Relaxed surfaces of CuGeCdO4 (P4122)

Miller indices refer to the conventional cell with roughly a = 5.9 Å, c = 9.1 Å. A slab's termination, or an adsorbate's site, needn't be the most stable one. Unless it was free, the lattice is the bulk crystal's, which may come from another functional.

A (001) slab with OH added as an adsorbate (8 Cd, 8 Cu, 8 Ge, 1 H and 33 O atoms, net moment 1 μB), relaxed in r2SCAN with the first 15 atoms held:
58
Lattice="8.3986 0 0 0 8.3986 0 0 0 23.5023" pbc="T T F"
Cd 4.948 6.826 6.306
O 5.928 5.005 6.416
O 4.879 0.591 6.573
O 1.591 0.78 6.709
O 0.851 5.376 6.911
O 7.483 7.102 7.023
Cu 1.147 7.311 6.985
O 3.62 2.801 7.146
Ge 3.247 1.027 7.192
Cu 5.485 3.202 7.269
Ge 7.512 5.274 7.267
O 3.116 7.232 7.442
O 7.42 3.349 7.515
Cd 2.203 4.158 8.016
Cd 6.414 0.208 8.118
O 3.149 0.835 9.067
O 7.289 5.208 9.179
O 5.579 3.365 9.31
Ge 3.133 7.269 9.323
Cu 1.117 1.08 9.359
O 7.531 1.35 9.417
Ge 7.452 3.196 9.392
O 3.352 5.445 9.403
O 1.315 7.537 9.36
Cu 5.307 5.32 9.463
O 0.94 3.127 9.616
O 5.099 7.367 9.655
Cd 4.16 2.225 10.406
Cd 0.011 6.456 10.612
O 7.506 3.155 11.379
O 3.22 7.341 11.367
Cu 7.284 1.125 11.577
O 0.836 1.216 11.555
Ge 1.046 3.056 11.642
O 2.851 3.348 11.576
Cu 3.061 5.278 11.624
O 5.053 5.564 11.611
Ge 5.093 7.404 11.626
O 5.282 0.98 11.801
O 7.01 7.565 11.839
O 1.026 5.014 11.891
Cd 6.191 4.493 12.987
Cd 1.952 8.379 12.999
O 1.147 2.958 13.505
O 5.126 7.557 13.498
Ge 5.045 1.166 13.692
O 0.477 6.962 13.716
Cu 7.006 7.282 13.737
Ge 0.942 5.21 13.767
O 4.985 2.98 13.856
Cu 3.036 3.125 13.953
O 3.324 1.155 14.114
O 2.603 5.032 14.218
O 7.802 4.649 14.431
O 6.615 0.93 14.478
Cd 7.791 2.555 14.707
O 6.821 6.847 15.459
H 6.172 7.483 15.79

A (001) slab with OH added as an adsorbate (8 Cd, 8 Cu, 8 Ge, 1 H and 33 O atoms, net moment 1 μB), relaxed in r2SCAN with the first 15 atoms held:
58
Lattice="8.3986 0 0 0 8.3986 0 0 0 23.5023" pbc="T T F"
Cd 4.948 6.826 6.306
O 5.928 5.005 6.416
O 4.879 0.591 6.573
O 1.591 0.78 6.709
O 0.851 5.376 6.911
O 7.483 7.102 7.023
Cu 1.147 7.311 6.985
O 3.62 2.801 7.146
Ge 3.247 1.027 7.192
Cu 5.485 3.202 7.269
Ge 7.512 5.274 7.267
O 3.116 7.232 7.442
O 7.42 3.349 7.515
Cd 2.203 4.158 8.016
Cd 6.414 0.208 8.118
O 3.151 0.837 9.068
O 7.288 5.209 9.177
O 5.578 3.363 9.309
Ge 3.134 7.272 9.323
Cu 1.119 1.081 9.358
O 7.533 1.349 9.417
Ge 7.45 3.195 9.391
O 3.352 5.447 9.402
O 1.316 7.539 9.36
Cu 5.307 5.32 9.461
O 0.94 3.127 9.615
O 5.1 7.37 9.656
Cd 4.163 2.223 10.414
Cd 0.009 6.458 10.609
O 7.505 3.154 11.375
O 3.222 7.344 11.365
Cu 7.285 1.127 11.576
O 0.837 1.22 11.56
Ge 1.044 3.059 11.638
O 2.851 3.35 11.577
Cu 3.06 5.281 11.62
O 5.054 5.57 11.606
Ge 5.097 7.408 11.628
O 5.287 0.984 11.809
O 7.013 7.569 11.838
O 1.024 5.013 11.883
Cd 6.174 4.496 12.99
Cd 1.959 8.375 12.996
O 1.136 2.975 13.505
O 5.133 7.559 13.498
Ge 5.041 1.152 13.707
O 0.485 6.956 13.701
Cu 7.023 7.288 13.738
Ge 0.939 5.197 13.762
O 4.985 2.971 13.85
Cu 3.035 3.123 13.952
O 3.317 1.155 14.118
O 2.603 5.03 14.209
O 7.79 4.654 14.423
O 6.588 0.93 14.548
Cd 7.774 2.558 14.694
O 6.858 6.879 15.47
H 6.381 7.644 15.822

A (001) slab with O added as an adsorbate (8 Cd, 8 Cu, 8 Ge and 33 O atoms, net moment 2 μB), relaxed in r2SCAN with the first 15 atoms held:
57
Lattice="8.3986 0 0 0 8.3986 0 0 0 23.5023" pbc="T T F"
Cd 4.948 6.826 6.306
O 5.928 5.005 6.416
O 4.879 0.591 6.573
O 1.591 0.78 6.709
O 0.851 5.376 6.911
O 7.483 7.102 7.023
Cu 1.147 7.311 6.985
O 3.62 2.801 7.146
Ge 3.247 1.027 7.192
Cu 5.485 3.202 7.269
Ge 7.512 5.274 7.267
O 3.116 7.232 7.442
O 7.42 3.349 7.515
Cd 2.203 4.158 8.016
Cd 6.414 0.208 8.118
O 3.144 0.839 9.068
O 7.287 5.207 9.177
O 5.577 3.359 9.308
Ge 3.132 7.269 9.321
Cu 1.118 1.082 9.362
O 7.539 1.35 9.417
Ge 7.45 3.196 9.392
O 3.35 5.442 9.404
O 1.315 7.539 9.359
Cu 5.305 5.318 9.458
O 0.942 3.129 9.623
O 5.095 7.368 9.644
Cd 4.153 2.229 10.41
Cd 0.012 6.456 10.608
O 7.499 3.162 11.377
O 3.222 7.336 11.357
Cu 7.282 1.14 11.582
O 0.841 1.237 11.592
Ge 1.044 3.069 11.638
O 2.856 3.346 11.601
Cu 3.066 5.278 11.621
O 5.065 5.568 11.601
Ge 5.098 7.411 11.615
O 5.278 0.988 11.8
O 7.011 7.585 11.807
O 1.022 5.007 11.873
Cd 6.171 4.486 12.992
Cd 1.971 8.358 12.999
O 1.109 3.044 13.525
O 5.13 7.553 13.479
Ge 5.057 1.13 13.703
O 0.494 6.927 13.658
Cu 7.047 7.28 13.701
Ge 0.95 5.156 13.76
O 5.017 2.954 13.896
Cu 3.05 3.128 13.964
O 3.325 1.164 14.099
O 2.624 5.039 14.202
O 6.659 0.899 14.444
O 7.779 4.699 14.485
Cd 7.729 2.591 14.735
O 6.907 6.824 15.384

A (001) slab with O2H added as an adsorbate (8 Cd, 8 Cu, 8 Ge, 1 H and 34 O atoms, net moment 2.8 μB), relaxed in r2SCAN with the first 15 atoms held:
59
Lattice="8.3986 0 0 0 8.3986 0 0 0 23.5023" pbc="T T F"
Cd 4.948 6.826 6.306
O 5.928 5.005 6.416
O 4.879 0.591 6.573
O 1.591 0.78 6.709
O 0.851 5.376 6.911
O 7.483 7.102 7.023
Cu 1.147 7.311 6.985
O 3.62 2.801 7.146
Ge 3.247 1.027 7.192
Cu 5.485 3.202 7.269
Ge 7.512 5.274 7.267
O 3.116 7.232 7.442
O 7.42 3.349 7.515
Cd 2.203 4.158 8.016
Cd 6.414 0.208 8.118
O 3.144 0.842 9.068
O 7.289 5.204 9.177
O 5.58 3.359 9.318
Ge 3.139 7.269 9.324
Cu 1.122 1.08 9.362
O 7.542 1.352 9.414
Ge 7.453 3.196 9.387
O 3.35 5.439 9.399
O 1.318 7.537 9.354
Cu 5.305 5.321 9.457
O 0.941 3.138 9.63
O 5.093 7.365 9.64
Cd 4.155 2.221 10.418
Cd 0.007 6.461 10.604
O 3.223 7.342 11.344
O 7.508 3.154 11.384
Cu 7.286 1.115 11.573
O 0.845 1.227 11.574
Ge 1.05 3.063 11.646
O 2.855 3.354 11.601
Cu 3.057 5.287 11.609
O 5.039 5.565 11.607
Ge 5.108 7.405 11.638
O 5.294 0.995 11.814
O 7.003 7.561 11.805
O 1.031 5.029 11.908
Cd 6.187 4.426 12.909
Cd 1.972 8.349 12.985
O 1.12 2.996 13.521
O 5.064 7.575 13.49
Ge 5.03 1.105 13.716
Ge 0.951 5.207 13.786
O 0.546 6.96 13.804
Cu 7.031 7.305 13.805
O 5.011 2.941 13.896
Cu 3.031 3.108 13.984
O 3.298 1.179 14.119
O 2.6 4.975 14.289
O 7.762 4.691 14.439
O 6.597 0.878 14.559
Cd 7.72 2.562 14.641
O 6.622 6.818 15.669
O 7.646 7.05 16.521
H 7.242 6.867 17.387

A (001) slab with O2H added as an adsorbate (8 Cd, 8 Cu, 8 Ge, 1 H and 34 O atoms, net moment 1 μB), relaxed in r2SCAN with the first 15 atoms held:
59
Lattice="8.3986 0 0 0 8.3986 0 0 0 23.5023" pbc="T T F"
Cd 4.948 6.826 6.306
O 5.928 5.005 6.416
O 4.879 0.591 6.573
O 1.591 0.78 6.709
O 0.851 5.376 6.911
O 7.483 7.102 7.023
Cu 1.147 7.311 6.985
O 3.62 2.801 7.146
Ge 3.247 1.027 7.192
Cu 5.485 3.202 7.269
Ge 7.512 5.274 7.267
O 3.116 7.232 7.442
O 7.42 3.349 7.515
Cd 2.203 4.158 8.016
Cd 6.414 0.208 8.118
O 3.15 0.844 9.068
O 7.286 5.203 9.178
O 5.579 3.36 9.322
Ge 3.141 7.272 9.326
Cu 1.124 1.082 9.362
O 7.54 1.349 9.415
Ge 7.454 3.192 9.384
O 3.347 5.443 9.403
O 1.321 7.542 9.352
Cu 5.302 5.323 9.456
O 0.943 3.132 9.629
O 5.094 7.366 9.643
Cd 4.155 2.221 10.423
Cd 0.014 6.462 10.596
O 3.224 7.362 11.35
O 7.509 3.143 11.372
Cu 7.291 1.1 11.571
O 0.842 1.219 11.573
O 2.852 3.34 11.617
Cu 3.049 5.286 11.624
O 5.014 5.575 11.612
Ge 5.104 7.411 11.641
Ge 1.046 3.055 11.656
O 5.307 0.996 11.824
O 6.999 7.543 11.804
O 1.035 5.025 11.893
Cd 6.195 4.403 12.839
Cd 1.97 8.361 12.998
O 1.081 2.987 13.528
O 5.085 7.595 13.505
Ge 5.008 1.105 13.723
Ge 0.95 5.213 13.772
O 0.551 6.967 13.793
Cu 7.033 7.248 13.8
O 5.049 2.926 13.862
Cu 3.024 3.117 13.997
O 3.29 1.185 14.139
O 2.599 4.983 14.26
O 7.735 4.73 14.374
O 6.52 0.913 14.74
Cd 7.675 2.617 14.676
O 6.795 6.726 15.759
H 6.408 0.143 15.857
O 6.435 7.713 16.549

A (001) slab (8 Cd, 8 Cu, 8 Ge and 32 O atoms), relaxed in r2SCAN with the first 15 atoms held:
56
Lattice="8.3986 0 0 0 8.3986 0 0 0 23.5023" pbc="T T F"
Cd 4.948 6.826 6.306
O 5.928 5.005 6.416
O 4.879 0.591 6.573
O 1.591 0.78 6.709
O 0.851 5.376 6.911
O 7.483 7.102 7.023
Cu 1.147 7.311 6.985
O 3.62 2.801 7.146
Ge 3.247 1.027 7.192
Cu 5.485 3.202 7.269
Ge 7.512 5.274 7.267
O 3.116 7.232 7.442
O 7.42 3.349 7.515
Cd 2.203 4.158 8.016
Cd 6.414 0.208 8.118
O 3.155 0.852 9.071
O 7.273 5.198 9.171
O 5.575 3.344 9.322
Ge 3.144 7.272 9.321
Cu 1.133 1.096 9.372
O 7.553 1.354 9.406
Ge 7.454 3.194 9.387
Cu 5.29 5.308 9.45
O 3.333 5.439 9.412
O 1.331 7.554 9.354
O 0.942 3.152 9.646
O 5.079 7.357 9.621
Cd 4.146 2.225 10.449
Cd 0.045 6.422 10.564
O 7.502 3.152 11.386
O 3.238 7.353 11.363
Cu 7.289 1.104 11.552
O 0.849 1.235 11.584
Cu 3.05 5.292 11.637
O 5.024 5.556 11.597
Ge 5.122 7.396 11.617
Ge 1.036 3.069 11.688
O 2.849 3.351 11.651
O 7.004 7.539 11.684
O 5.306 0.988 11.834
O 1.026 5.041 11.936
Cd 6.182 4.425 12.886
Cd 1.985 8.376 12.995
O 5.166 7.546 13.49
O 1.066 3.007 13.56
Ge 5.07 1.079 13.746
Cu 7.092 7.417 13.728
Ge 0.933 5.237 13.816
O 0.557 7.008 13.835
O 5.109 2.906 13.954
Cu 3.034 3.111 14.023
O 3.339 1.172 14.125
O 2.584 4.983 14.299
O 7.711 4.784 14.444
O 6.644 0.802 14.614
Cd 7.637 2.619 14.693

A (001) slab with O2H added as an adsorbate (8 Cd, 8 Cu, 8 Ge, 1 H and 34 O atoms, net moment 1 μB), relaxed in r2SCAN with the first 15 atoms held:
59
Lattice="8.3986 0 0 0 8.3986 0 0 0 23.5023" pbc="T T F"
Cd 4.948 6.826 6.306
O 5.928 5.005 6.416
O 4.879 0.591 6.573
O 1.591 0.78 6.709
O 0.851 5.376 6.911
O 7.483 7.102 7.023
Cu 1.147 7.311 6.985
O 3.62 2.801 7.146
Ge 3.247 1.027 7.192
Cu 5.485 3.202 7.269
Ge 7.512 5.274 7.267
O 3.116 7.232 7.442
O 7.42 3.349 7.515
Cd 2.203 4.158 8.016
Cd 6.414 0.208 8.118
O 3.199 0.889 9.043
O 7.265 5.166 9.154
O 5.109 7.191 9.291
Ge 3.248 7.314 9.325
Cu 1.174 1.099 9.376
O 7.592 1.343 9.407
Ge 7.427 3.178 9.376
O 5.538 3.305 9.359
Cu 5.261 5.269 9.448
O 1.424 7.592 9.453
O 3.259 5.444 9.643
O 1.011 3.105 9.666
Cd 4.193 2.093 10.547
Cd 8.315 6.546 10.462
O 3.539 7.785 11.245
O 7.485 3.211 11.291
Cu 7.303 1.145 11.627
Ge 0.983 3.108 11.617
Cu 3.084 5.281 11.633
O 0.806 1.292 11.738
O 1.086 5.093 11.653
O 4.999 5.604 11.727
O 6.947 7.61 11.686
O 2.842 3.052 11.935
Ge 5.182 7.398 11.905
O 5.454 1.193 12.086
Cd 2.232 0.096 12.902
Cd 6.149 4.242 12.865
O 0.708 3.42 13.462
Ge 0.907 5.319 13.51
O 2.732 5.049 13.653
O 5.011 7.629 13.683
O 0.885 7.101 13.8
Ge 5.297 1.098 13.931
Cu 2.992 3.21 13.852
O 7.579 5.375 14.08
O 3.491 1.413 14.155
Cu 7.309 7.22 14.181
O 5.766 2.797 14.365
O 6.873 0.54 14.731
Cd 7.921 2.374 14.867
O 2.609 3.387 15.648
H 2.334 1.545 15.851
O 1.741 2.315 15.979

A (001) slab with O2H added as an adsorbate (8 Cd, 8 Cu, 8 Ge, 1 H and 34 O atoms, net moment 1 μB), relaxed in r2SCAN with the first 15 atoms held:
59
Lattice="8.3986 0 0 0 8.3986 0 0 0 23.5023" pbc="T T F"
Cd 4.948 6.826 6.306
O 5.928 5.005 6.416
O 4.879 0.591 6.573
O 1.591 0.78 6.709
O 0.851 5.376 6.911
O 7.483 7.102 7.023
Cu 1.147 7.311 6.985
O 3.62 2.801 7.146
Ge 3.247 1.027 7.192
Cu 5.485 3.202 7.269
Ge 7.512 5.274 7.267
O 3.116 7.232 7.442
O 7.42 3.349 7.515
Cd 2.203 4.158 8.016
Cd 6.414 0.208 8.118
O 3.205 0.888 9.042
O 7.265 5.164 9.153
O 5.11 7.183 9.281
Ge 3.251 7.315 9.325
Cu 1.179 1.101 9.381
O 7.594 1.341 9.408
Ge 7.428 3.175 9.377
O 5.538 3.3 9.356
Cu 5.258 5.265 9.444
O 1.431 7.597 9.462
O 3.257 5.445 9.645
O 1.013 3.105 9.665
Cd 8.317 6.544 10.455
Cd 4.196 2.085 10.554
O 3.553 7.796 11.242
O 7.487 3.212 11.29
Cu 7.305 1.148 11.627
Ge 0.983 3.11 11.618
Cu 3.084 5.282 11.63
O 0.811 1.294 11.735
O 1.085 5.094 11.653
O 4.999 5.602 11.728
O 6.943 7.613 11.67
O 2.844 3.057 11.934
Ge 5.186 7.393 11.911
O 5.463 1.205 12.094
Cd 2.236 0.094 12.9
Cd 6.143 4.234 12.867
O 0.712 3.421 13.464
Ge 0.905 5.324 13.508
O 2.733 5.055 13.651
O 5.029 7.63 13.687
Cu 2.992 3.213 13.849
O 0.889 7.106 13.801
Ge 5.302 1.104 13.935
O 7.576 5.38 14.068
O 3.496 1.412 14.16
Cu 7.308 7.226 14.182
O 5.765 2.803 14.377
O 6.878 0.547 14.738
Cd 7.922 2.385 14.877
O 2.605 3.383 15.642
H 2.336 1.538 15.769
O 1.747 2.299 15.961

A (001) slab (8 Cd, 8 Cu, 8 Ge and 32 O atoms), relaxed in r2SCAN with the first 15 atoms held:
56
Lattice="8.3986 0 0 0 8.3986 0 0 0 23.5023" pbc="T T F"
Cd 4.948 6.826 6.306
O 5.928 5.005 6.416
O 4.879 0.591 6.573
O 1.591 0.78 6.709
O 0.851 5.376 6.911
O 7.483 7.102 7.023
Cu 1.147 7.311 6.985
O 3.62 2.801 7.146
Ge 3.247 1.027 7.192
Cu 5.485 3.202 7.269
Ge 7.512 5.274 7.267
O 3.116 7.232 7.442
O 7.42 3.349 7.515
Cd 2.203 4.158 8.016
Cd 6.414 0.208 8.118
O 3.159 0.886 9.035
O 7.263 5.182 9.154
Cu 1.134 1.112 9.346
O 5.548 3.345 9.347
Ge 3.186 7.327 9.348
O 7.561 1.356 9.414
Ge 7.432 3.194 9.38
Cu 5.255 5.305 9.448
O 1.362 7.602 9.382
O 5.096 7.274 9.455
O 0.961 3.12 9.643
O 3.23 5.461 9.603
Cd 4.177 2.13 10.472
Cd 8.37 6.504 10.486
O 7.496 3.197 11.337
O 3.4 7.724 11.253
Cu 7.289 1.111 11.603
Ge 1.012 3.085 11.618
Cu 3.074 5.27 11.636
O 4.974 5.619 11.605
O 1.064 5.053 11.727
Ge 5.163 7.433 11.714
O 6.978 7.567 11.655
O 0.775 1.285 11.763
O 2.812 3.077 11.764
O 5.394 1.066 11.937
Cd 6.143 4.364 12.759
Cd 2.163 0.071 12.96
O 0.945 3.347 13.617
Ge 0.984 5.295 13.581
O 5.095 7.542 13.556
O 2.811 5.084 13.69
Ge 5.194 1.011 13.817
Cu 3.206 3.202 13.803
O 0.829 7.071 13.857
O 3.46 1.336 14.147
O 5.481 2.833 14.113
O 7.61 5.27 14.097
Cu 7.248 7.208 14.054
O 6.803 0.617 14.616
Cd 7.673 2.538 14.56
